Relaxed point defects in Nb3B2 (P4/mbm)

Each is one defect in a periodic cell, named by the atoms that it adds and removes. Nearby atoms may have rearranged, and its site needn't be the most stable one. Unless it was free, the lattice is the bulk crystal's, which may come from another functional.

One interstitial H atom (B16HNb24), relaxed in r2SCAN with the lattice free:
41
Lattice="-6.2117 -6.2122 0 -12.4238 0.0004 0 31.0596 -0.0009 -6.6125" pbc="T T T"
Nb 8.214 -5.111 -4.964
Nb 14.43 -5.107 -4.964
Nb 11.316 -4.217 -4.964
Nb 17.528 -4.217 -4.964
Nb 13.527 -2.006 -4.964
Nb 19.757 -2.028 -4.964
Nb 10.426 -1.114 -4.964
Nb 16.616 -1.117 -4.964
H 18.466 -0.602 -4.964
B 3.764 -5.562 -3.311
B 9.976 -5.562 -3.31
B 0.658 -3.765 -3.308
B 6.871 -3.771 -3.308
Nb 3.104 -3.112 -3.314
Nb 9.322 -3.113 -3.312
B 5.554 -2.469 -3.295
B 11.768 -2.456 -3.312
B 8.665 -0.662 -3.308
B 14.874 -0.664 -3.313
Nb 12.425 -0.005 -3.315
Nb 0.007 -6.203 -3.248
Nb -4.207 -5.106 -1.665
Nb 2.005 -5.106 -1.651
Nb -7.321 -4.216 -1.662
Nb -1.109 -4.216 -1.653
Nb -5.101 -2.005 -1.654
Nb 1.111 -2.006 -1.662
Nb -1.999 -1.114 -1.66
Nb 4.213 -1.114 -1.656
Nb -6.205 -6.203 -0.068
B -14.871 -5.562 -0.005
B -8.66 -5.562 -0.006
B -11.765 -3.77 -0.007
B -5.554 -3.765 -0.008
Nb -9.313 -3.112 -0.004
Nb -3.108 -3.112 -0.002
B -13.081 -2.469 -0.021
B -6.868 -2.455 -0.004
B -9.971 -0.661 -0.008
B -3.762 -0.663 -0.003
Nb -6.21 -0.004 0

One interstitial F atom (B32FNb48), relaxed in r2SCAN with the lattice free:
81
Lattice="-6.2101 -6.2101 -6.6421 -6.2101 6.2101 -6.6421 6.2101 6.2101 -6.6421" pbc="T T T"
Nb -6.212 6.199 -19.894
B -6.866 3.737 -16.628
B -3.75 5.544 -16.628
Nb -6.212 6.199 -16.648
Nb -7.315 1.987 -14.955
Nb -5.087 4.181 -14.989
Nb -2 5.096 -14.955
Nb -4.194 7.324 -14.989
Nb -6.212 6.199 -13.617
B -8.648 0.644 -13.277
B -2.463 0.643 -13.272
B -5.55 2.44 -13.292
Nb -9.309 3.102 -13.276
Nb -3.115 3.101 -13.276
B -6.859 3.74 -13.309
B -0.657 3.763 -13.277
B -3.753 5.552 -13.309
B -2.453 6.861 -13.292
Nb -3.114 9.295 -13.276
B -0.656 9.947 -13.272
Nb -8.199 -1.117 -11.629
Nb -2.009 -1.125 -11.629
Nb -10.415 1.102 -11.629
Nb -4.225 1.094 -11.629
Nb -7.309 1.989 -11.629
Nb -1.115 1.996 -11.629
Nb -5.095 4.158 -11.629
Nb 1.104 4.212 -11.629
Nb -2.002 5.101 -11.629
F -6.212 6.199 -11.629
Nb -4.171 7.316 -11.629
Nb -1.107 8.186 -11.629
Nb 1.112 10.402 -11.629
B -6.874 -2.462 -9.966
B -3.776 -0.666 -9.981
Nb -6.212 -0.011 -9.967
B -8.648 0.644 -9.981
B -2.463 0.643 -9.986
B -5.55 2.44 -9.966
B 0.653 2.45 -9.986
Nb -9.309 3.102 -9.981
Nb -3.115 3.101 -9.981
B -0.657 3.763 -9.981
B 2.449 5.537 -9.966
Nb -0.002 6.199 -9.967
B -2.453 6.861 -9.966
B 0.653 8.635 -9.981
Nb -3.114 9.295 -9.981
B -6.859 3.74 -9.948
B -3.753 5.552 -9.948
Nb -6.212 6.199 -9.641
Nb -7.337 -4.204 -8.268
Nb -5.109 -2.01 -8.302
Nb -2.019 -1.136 -8.347
Nb -4.214 1.092 -8.313
Nb -7.315 1.987 -8.302
Nb -1.127 2.006 -8.347
Nb -5.087 4.181 -8.268
Nb 1.102 4.201 -8.313
Nb -2 5.096 -8.302
Nb 4.191 5.074 -8.268
Nb -4.194 7.324 -8.268
Nb 1.997 7.302 -8.302
B -2.461 0.636 -6.667
B 0.646 2.448 -6.667
B -5.557 -3.76 -6.63
B -3.761 -0.673 -6.65
Nb -6.212 -0.011 -6.649
B -5.557 2.425 -6.635
Nb -3.098 3.086 -6.634
B -0.663 3.748 -6.65
B -3.75 5.544 -6.63
B 2.434 5.544 -6.635
Nb -0.002 6.199 -6.649
Nb -2.043 -1.128 -4.987
Nb -4.211 1.086 -4.987
Nb -1.119 2.03 -4.987
Nb 1.096 4.198 -4.987
B -2.461 0.636 -3.306
B 0.646 2.448 -3.306
Nb -3.098 3.086 -3.339

One interstitial C atom (B32CNb48), relaxed in r2SCAN with the lattice free:
81
Lattice="-6.2091 -6.2091 -6.6394 -6.2091 6.2091 -6.6394 6.2091 6.2091 -6.6394" pbc="T T T"
B -6.852 3.758 -16.623
B -3.765 5.56 -16.598
Nb -6.201 6.213 -16.61
Nb -3.104 9.311 -16.318
Nb -7.281 1.975 -14.986
Nb -5.096 4.205 -14.952
Nb -2.001 5.094 -14.936
Nb -4.232 7.279 -14.901
Nb -9.313 3.102 -13.57
Nb -12.41 0.004 -13.278
Nb -6.215 0.006 -13.278
B -8.652 0.632 -13.337
B -2.451 0.67 -13.269
B -5.562 2.442 -13.289
Nb -3.104 3.102 -13.28
B -6.844 3.764 -13.337
B -0.647 3.763 -13.289
B -3.758 5.534 -13.269
B -2.449 6.85 -13.265
Nb -3.104 9.311 -13.256
B -0.643 9.967 -13.265
Nb -8.214 -1.09 -11.624
Nb -1.989 -1.1 -11.624
Nb -10.387 1.129 -11.624
Nb -4.219 1.118 -11.624
Nb -7.34 2.029 -11.624
Nb -1.088 2.003 -11.624
C -9.313 3.102 -11.624
Nb -5.121 4.202 -11.624
Nb 1.131 4.176 -11.624
Nb -1.99 5.087 -11.624
Nb -4.22 7.305 -11.624
Nb -1.098 8.196 -11.624
Nb 1.12 10.426 -11.624
B -6.881 -2.453 -9.979
B -3.76 -0.645 -9.984
Nb -6.215 0.006 -9.971
B -2.451 0.67 -9.979
B -5.562 2.442 -9.959
Nb -3.104 3.102 -9.969
B -0.647 3.763 -9.959
B -3.758 5.534 -9.979
Nb 0.006 6.199 -9.971
B -2.449 6.85 -9.984
B 0.673 8.658 -9.979
Nb -3.104 9.311 -9.993
B -8.652 0.632 -9.911
B 0.635 2.441 -9.911
B -6.844 3.764 -9.911
B 2.443 5.572 -9.911
Nb -7.322 -4.21 -8.313
Nb -5.137 -1.979 -8.347
Nb -1.977 -1.074 -8.347
Nb -4.207 1.111 -8.313
Nb -7.281 1.975 -8.262
Nb -1.113 1.999 -8.296
Nb -5.096 4.205 -8.296
Nb 1.072 4.23 -8.262
Nb -2.001 5.094 -8.313
Nb 4.232 5.135 -8.262
Nb -4.232 7.279 -8.347
Nb 2.002 7.32 -8.296
B -5.574 -3.768 -6.698
B -3.766 -0.637 -6.698
Nb -6.203 -0.01 -6.638
Nb -0.008 -0.008 -6.638
B -2.444 0.645 -6.65
B -5.536 2.449 -6.63
B 0.643 2.447 -6.625
Nb -3.104 3.102 -6.64
B -0.672 3.756 -6.63
B -3.765 5.56 -6.65
B 2.449 5.564 -6.625
Nb -2.031 -1.133 -4.985
Nb -4.204 1.086 -4.985
Nb -1.12 1.988 -4.985
Nb 1.098 4.218 -4.985
Nb -0.008 -0.008 -3.331
B -2.444 0.645 -3.32
B 0.643 2.447 -3.344
Nb -3.104 3.102 -3.329

One interstitial N atom (B32NNb48), relaxed in r2SCAN with the lattice free:
81
Lattice="-6.2075 -6.2075 -6.6348 -6.2075 6.2075 -6.6348 6.2075 6.2075 -6.6348" pbc="T T T"
B -6.851 3.757 -16.61
B -3.766 5.557 -16.589
Nb -6.198 6.212 -16.602
Nb -3.104 9.309 -16.327
Nb -7.285 1.976 -14.971
Nb -5.097 4.205 -14.941
Nb -2 5.095 -14.926
Nb -4.229 7.283 -14.896
Nb -9.311 3.102 -13.54
Nb -12.405 0.004 -13.265
Nb -6.214 0.008 -13.265
B -8.65 0.63 -13.324
B -2.449 0.669 -13.261
B -5.56 2.439 -13.278
Nb -3.104 3.102 -13.272
B -6.839 3.763 -13.324
B -0.648 3.764 -13.278
B -3.759 5.534 -13.261
B -2.448 6.849 -13.257
B -0.644 9.965 -13.257
Nb -3.104 9.309 -13.247
Nb -8.212 -1.092 -11.616
Nb -1.987 -1.1 -11.616
Nb -10.384 1.125 -11.616
Nb -4.216 1.117 -11.616
Nb -7.334 2.029 -11.616
Nb -1.09 2.003 -11.616
N -9.311 3.102 -11.616
Nb -5.117 4.2 -11.616
Nb 1.127 4.174 -11.616
Nb -1.991 5.086 -11.616
Nb -4.22 7.303 -11.616
Nb -1.098 8.192 -11.616
Nb 1.119 10.422 -11.616
B -6.878 -2.451 -9.971
B -3.759 -0.646 -9.976
Nb -6.214 0.008 -9.967
B -2.449 0.669 -9.971
B -5.56 2.439 -9.955
Nb -3.104 3.102 -9.96
B -0.648 3.764 -9.955
B -3.759 5.534 -9.971
Nb 0.006 6.196 -9.967
B -2.448 6.849 -9.976
B 0.671 8.654 -9.971
Nb -3.104 9.309 -9.985
B -8.65 0.63 -9.908
B 0.632 2.44 -9.908
B -6.839 3.763 -9.908
B 2.442 5.573 -9.908
Nb -7.318 -4.21 -8.306
Nb -5.13 -1.98 -8.337
Nb -1.978 -1.08 -8.337
Nb -4.207 1.109 -8.306
Nb -7.285 1.976 -8.261
Nb -1.111 1.998 -8.291
Nb -5.097 4.205 -8.291
Nb 1.078 4.227 -8.261
Nb -2 5.095 -8.306
Nb 4.229 5.128 -8.261
Nb -4.229 7.283 -8.337
Nb 2 7.316 -8.291
B -5.575 -3.767 -6.689
B -3.765 -0.634 -6.689
Nb -6.201 -0.012 -6.63
Nb -0.01 -0.008 -6.63
B -2.442 0.646 -6.643
B -5.537 2.446 -6.626
B 0.644 2.446 -6.622
Nb -3.104 3.102 -6.637
B -0.671 3.757 -6.626
B -3.766 5.557 -6.643
B 2.448 5.562 -6.622
Nb -2.031 -1.129 -4.981
Nb -4.202 1.088 -4.981
Nb -1.119 1.989 -4.981
Nb 1.098 4.218 -4.981
Nb -0.01 -0.009 -3.333
B -2.442 0.646 -3.32
B 0.644 2.446 -3.341
Nb -3.104 3.102 -3.326
